Relaxed structures: P42/mnm TiO2(100) on P42/mnm ZnF2(100)

5 cells of TiO2(100) on 5 of ZnF2(100), with [01-1] along [01-1]; the film is strained by +4.8% and +3.2% in the plane and −3.6% along its normal. The learned potential PET-MAD placed the film on the substrate, for up to three pairs of terminations. DFT then relaxed up to 6 Å on each side of the interface, with the rest of the substrate held and the rest of the film rigid, and the same atoms of each slab alone.

The interface (80 F, 80 O, 40 Ti and 40 Zn atoms), relaxed in r2SCAN+rVV10:
240
Lattice="3.132 4.683 0 -9.3961 9.3659 0 0 0 50.4" pbc="T T F"
F -0.003 1.724 7.066
F -6.267 6.407 7.066
F -3.135 6.407 7.066
F -0.003 6.407 7.066
F -6.267 11.091 7.066
Zn -1.568 2.306 8.039
Zn -4.7 6.989 8.039
Zn -1.568 6.989 8.039
Zn -7.832 11.672 8.039
Zn -4.7 11.672 8.039
F -3.133 3.37 8.916
F -0.001 3.37 8.916
F -6.265 8.053 8.916
F -3.133 8.053 8.916
F -6.265 12.736 8.916
F -4.697 5.656 9.53
F -1.565 5.656 9.53
F 1.567 5.656 9.53
F -7.829 10.339 9.53
F -4.697 10.339 9.53
Zn 0.001 0.006 10.414
Zn -3.131 4.689 10.414
Zn 0.001 4.689 10.414
Zn -6.263 9.372 10.414
Zn -3.131 9.372 10.414
F -1.564 3.748 11.318
F 1.568 3.748 11.318
F -7.829 8.43 11.318
F -4.696 8.43 11.318
F -1.564 8.43 11.318
F 0 1.41 11.852
F -3.132 6.093 11.852
F 0 6.093 11.852
F -6.264 10.775 11.852
F -3.132 10.775 11.852
Zn -1.566 2.341 12.759
Zn 1.566 2.341 12.759
Zn -4.698 7.024 12.759
Zn -1.566 7.024 12.759
Zn -4.698 11.707 12.759
F -3.132 3.265 13.682
F 0 3.265 13.682
F -6.264 7.948 13.682
F -3.132 7.948 13.682
F -6.264 12.631 13.682
F -4.698 5.606 14.177
F -1.566 5.606 14.177
F 1.566 5.606 14.177
F -7.83 10.289 14.177
F -4.698 10.289 14.177
Zn 0 0 15.1
Zn -3.132 4.683 15.1
Zn 0 4.683 15.1
Zn -6.264 9.366 15.1
Zn -3.132 9.366 15.1
F -1.566 3.76 16.024
F 1.566 3.759 16.024
F -7.83 8.443 16.024
F -4.698 8.443 16.024
F -1.566 8.443 16.024
F 0 1.418 16.518
F -3.132 6.101 16.518
F 0 6.101 16.518
F -6.264 10.784 16.518
F -3.132 10.784 16.518
Zn -1.566 2.341 17.442
Zn 1.566 2.341 17.442
Zn -4.698 7.024 17.442
Zn -1.566 7.024 17.442
Zn -4.698 11.707 17.442
F -3.132 3.265 18.365
F 0 3.265 18.365
F -6.264 7.948 18.365
F -3.132 7.948 18.365
F -6.264 12.631 18.365
F -4.698 5.606 18.86
F -1.566 5.606 18.86
F 1.566 5.606 18.86
F -7.83 10.289 18.86
F -4.698 10.289 18.86
Zn 0 0 19.783
Zn -3.132 4.683 19.783
Zn 0 4.683 19.783
Zn -6.264 9.366 19.783
Zn -3.132 9.366 19.783
F -1.563 3.76 20.711
F 1.562 3.789 20.72
F -1.541 8.441 20.747
F -4.709 8.452 20.697
F -7.839 8.518 20.758
F -6.206 10.892 21.135
F -0.053 1.394 21.183
F -3.115 6.139 21.205
F -0.041 6.117 21.176
F -3.117 10.728 21.201
Zn -7.832 11.668 21.97
Zn -1.659 2.341 22.113
Zn -4.612 11.723 22.129
Zn -1.57 7.01 22.217
Zn -4.688 7.051 22.163
F -0.02 3.071 23.026
F -6.235 7.851 23.019
F -3.116 7.941 23.135
F -3.117 3.185 23.186
F -6.283 12.571 23.231
F 1.478 5.411 23.398
F -7.738 10.322 23.406
F -1.534 5.395 23.484
F -4.588 5.489 23.455
F -4.836 10.381 23.604
Zn 0.042 0.244 24.187
Zn -3.154 9.583 24.296
Zn 0.023 4.405 24.467
Zn -3.072 4.751 24.611
Zn -6.413 11.027 24.846
F 1.322 2.9 25.412
F -1.364 8.467 25.533
F -5.828 6.494 25.563
F -6.863 9.37 25.708
O -1.221 3.534 25.848
F 0.111 5.803 25.807
O -0.052 0.596 26.007
O -2.623 6.084 26.031
O -3.883 8.955 26.008
O -5.232 11.865 26.086
Ti -2.726 7.791 26.832
Ti -0.183 2.334 26.867
Ti -8.21 8.762 26.966
Ti -1.242 5.216 27.116
Ti -3.738 10.693 27.064
O -7.942 10.728 27.835
O 0.188 4.043 27.86
O -1.114 6.915 27.869
O -6.714 7.76 27.879
O -2.351 9.687 27.868
O -1.443 1.776 28.14
O -2.647 4.519 28.235
O -3.952 7.316 28.202
O -5.18 10.1 28.208
O -6.421 13.013 28.258
Ti 1.546 4.528 29.148
Ti -4.114 5.491 29.14
Ti 0.31 7.401 29.142
Ti -6.646 11.094 29.061
Ti -5.34 8.33 29.157
O 0.091 5.708 30.024
O -1.144 8.511 30.049
O -6.791 9.442 30.027
O 1.359 2.907 30.06
O -5.522 6.62 30.057
O -0.251 0.591 30.408
O -1.488 3.363 30.416
O -2.742 6.183 30.415
O -3.989 8.972 30.417
O -5.228 11.813 30.421
Ti 0.049 2.164 31.335
Ti -1.204 4.974 31.335
Ti -2.457 7.784 31.335
Ti -8.094 8.72 31.335
Ti -3.71 10.594 31.335
O 0.141 4.042 32.227
O -1.112 6.852 32.227
O -6.75 7.788 32.227
O -2.365 9.662 32.227
O -8.002 10.598 32.227
O -1.416 1.713 32.636
O -2.669 4.523 32.636
O -3.922 7.332 32.636
O -5.175 10.142 32.636
O -6.427 12.952 32.636
Ti 1.616 4.509 33.546
Ti -4.021 5.446 33.546
Ti 0.363 7.319 33.546
Ti -5.274 8.256 33.546
Ti -6.527 11.065 33.546
O 1.318 2.872 34.447
O 0.065 5.682 34.447
O -5.573 6.618 34.447
O -1.188 8.492 34.447
O -6.826 9.428 34.447
O -0.248 0.538 34.84
O -1.501 3.348 34.84
O -2.754 6.158 34.84
O -4.007 8.968 34.84
O -5.26 11.777 34.84
Ti 0.049 2.164 35.757
Ti -1.204 4.974 35.757
Ti -2.457 7.784 35.757
Ti -8.094 8.72 35.757
Ti -3.71 10.594 35.757
O 0.141 4.042 36.649
O -1.112 6.852 36.649
O -6.75 7.788 36.649
O -2.365 9.662 36.649
O -8.002 10.598 36.649
O -1.416 1.713 37.057
O -2.669 4.523 37.057
O -3.922 7.332 37.057
O -5.175 10.142 37.057
O -6.427 12.952 37.057
Ti 1.616 4.509 37.967
Ti -4.021 5.446 37.967
Ti 0.363 7.319 37.967
Ti -5.274 8.256 37.967
Ti -6.527 11.065 37.967
O 1.379 2.924 38.881
O 0.126 5.734 38.881
O -5.511 6.671 38.881
O -1.126 8.544 38.881
O -6.764 9.48 38.881
O -0.182 0.562 39.277
O -1.435 3.372 39.277
O -2.688 6.182 39.277
O -3.941 8.992 39.277
O -5.193 11.801 39.277
Ti -0.082 2.254 40.173
Ti -1.335 5.064 40.173
Ti -2.587 7.873 40.173
Ti -8.225 8.81 40.173
Ti -3.84 10.683 40.173
O 0.209 4.105 41.084
O -1.044 6.914 41.084
O -6.682 7.851 41.084
O -2.297 9.724 41.084
O -7.934 10.661 41.084
O -1.224 1.791 41.528
O -2.476 4.601 41.528
O -3.729 7.41 41.528
O -4.982 10.22 41.528
O -6.235 13.03 41.528
Ti 1.392 4.632 42.349
Ti -4.245 5.569 42.349
Ti 0.139 7.442 42.349
Ti -5.498 8.379 42.349
Ti -6.751 11.188 42.349
O 1.622 3.033 43.29
O 0.369 5.842 43.29
O -5.269 6.779 43.29
O -0.884 8.652 43.29
O -6.521 9.589 43.29

The strained slab of P42/mnm TiO2(100) alone (80 O and 40 Ti atoms), relaxed in r2SCAN+rVV10:
120
Lattice="3.132 4.683 0 -9.3961 9.3659 0 0 0 30.72" pbc="T T F"
O 0.049 0.702 6.72
O -1.204 3.511 6.719
O -2.455 6.321 6.72
O -3.708 9.131 6.72
O -4.961 11.941 6.72
Ti -0.187 2.295 7.663
Ti -1.44 5.104 7.663
Ti -2.693 7.915 7.663
Ti -8.331 8.852 7.664
Ti -3.946 10.725 7.663
O 0.303 4.136 8.503
O -0.95 6.945 8.504
O -6.589 7.882 8.503
O -2.203 9.754 8.503
O -7.841 10.692 8.503
O -1.383 1.763 8.922
O -2.635 4.572 8.922
O -3.889 7.383 8.922
O -5.141 10.192 8.922
O -6.394 13.002 8.922
Ti 1.458 4.63 9.841
Ti -4.179 5.565 9.84
Ti 0.207 7.44 9.837
Ti -5.431 8.376 9.839
Ti -6.684 11.186 9.839
O 1.372 2.915 10.74
O 0.119 5.724 10.74
O -5.519 6.661 10.74
O -1.134 8.535 10.74
O -6.771 9.471 10.74
O -0.211 0.59 11.123
O -1.464 3.4 11.123
O -2.716 6.21 11.123
O -3.97 9.02 11.123
O -5.222 11.829 11.123
Ti 0.036 2.175 12.048
Ti -1.217 4.985 12.048
Ti -2.47 7.795 12.048
Ti -8.107 8.732 12.048
Ti -3.723 10.605 12.048
O 0.128 4.053 12.94
O -1.125 6.863 12.94
O -6.763 7.8 12.94
O -2.378 9.673 12.94
O -8.015 10.609 12.94
O -1.429 1.724 13.349
O -2.682 4.534 13.349
O -3.935 7.344 13.349
O -5.188 10.153 13.349
O -6.44 12.963 13.349
Ti 1.603 4.52 14.258
Ti -4.035 5.457 14.258
Ti 0.35 7.33 14.258
Ti -5.287 8.267 14.258
Ti -6.54 11.077 14.258
O 1.305 2.883 15.16
O 0.052 5.693 15.16
O -5.586 6.63 15.16
O -1.201 8.503 15.16
O -6.839 9.439 15.16
O -0.262 0.549 15.553
O -1.514 3.359 15.553
O -2.767 6.169 15.553
O -4.02 8.979 15.553
O -5.273 11.789 15.553
Ti 0.036 2.175 16.47
Ti -1.217 4.985 16.47
Ti -2.47 7.795 16.47
Ti -8.107 8.732 16.47
Ti -3.723 10.605 16.47
O 0.128 4.053 17.362
O -1.125 6.863 17.362
O -6.763 7.8 17.362
O -2.378 9.673 17.362
O -8.015 10.609 17.362
O -1.429 1.724 17.77
O -2.682 4.534 17.77
O -3.935 7.344 17.77
O -5.188 10.153 17.77
O -6.44 12.963 17.77
Ti 1.603 4.52 18.68
Ti -4.035 5.457 18.68
Ti 0.35 7.33 18.68
Ti -5.287 8.267 18.68
Ti -6.54 11.077 18.68
O 1.366 2.935 19.594
O 0.113 5.745 19.594
O -5.524 6.682 19.594
O -1.139 8.555 19.594
O -6.777 9.492 19.594
O -0.195 0.574 19.989
O -1.448 3.383 19.989
O -2.701 6.193 19.989
O -3.954 9.003 19.989
O -5.206 11.813 19.989
Ti -0.095 2.265 20.886
Ti -1.348 5.075 20.886
Ti -2.6 7.885 20.886
Ti -8.238 8.821 20.886
Ti -3.853 10.694 20.886
O 0.196 4.116 21.796
O -1.057 6.926 21.796
O -6.695 7.862 21.796
O -2.31 9.735 21.796
O -7.947 10.672 21.796
O -1.237 1.802 22.241
O -2.489 4.612 22.241
O -3.742 7.422 22.241
O -4.995 10.232 22.241
O -6.248 13.041 22.241
Ti 1.379 4.644 23.062
Ti -4.258 5.58 23.062
Ti 0.126 7.453 23.062
Ti -5.511 8.39 23.062
Ti -6.764 11.2 23.062
O 1.609 3.044 24.003
O 0.356 5.854 24.003
O -5.282 6.79 24.003
O -0.897 8.663 24.003
O -6.535 9.6 24.003
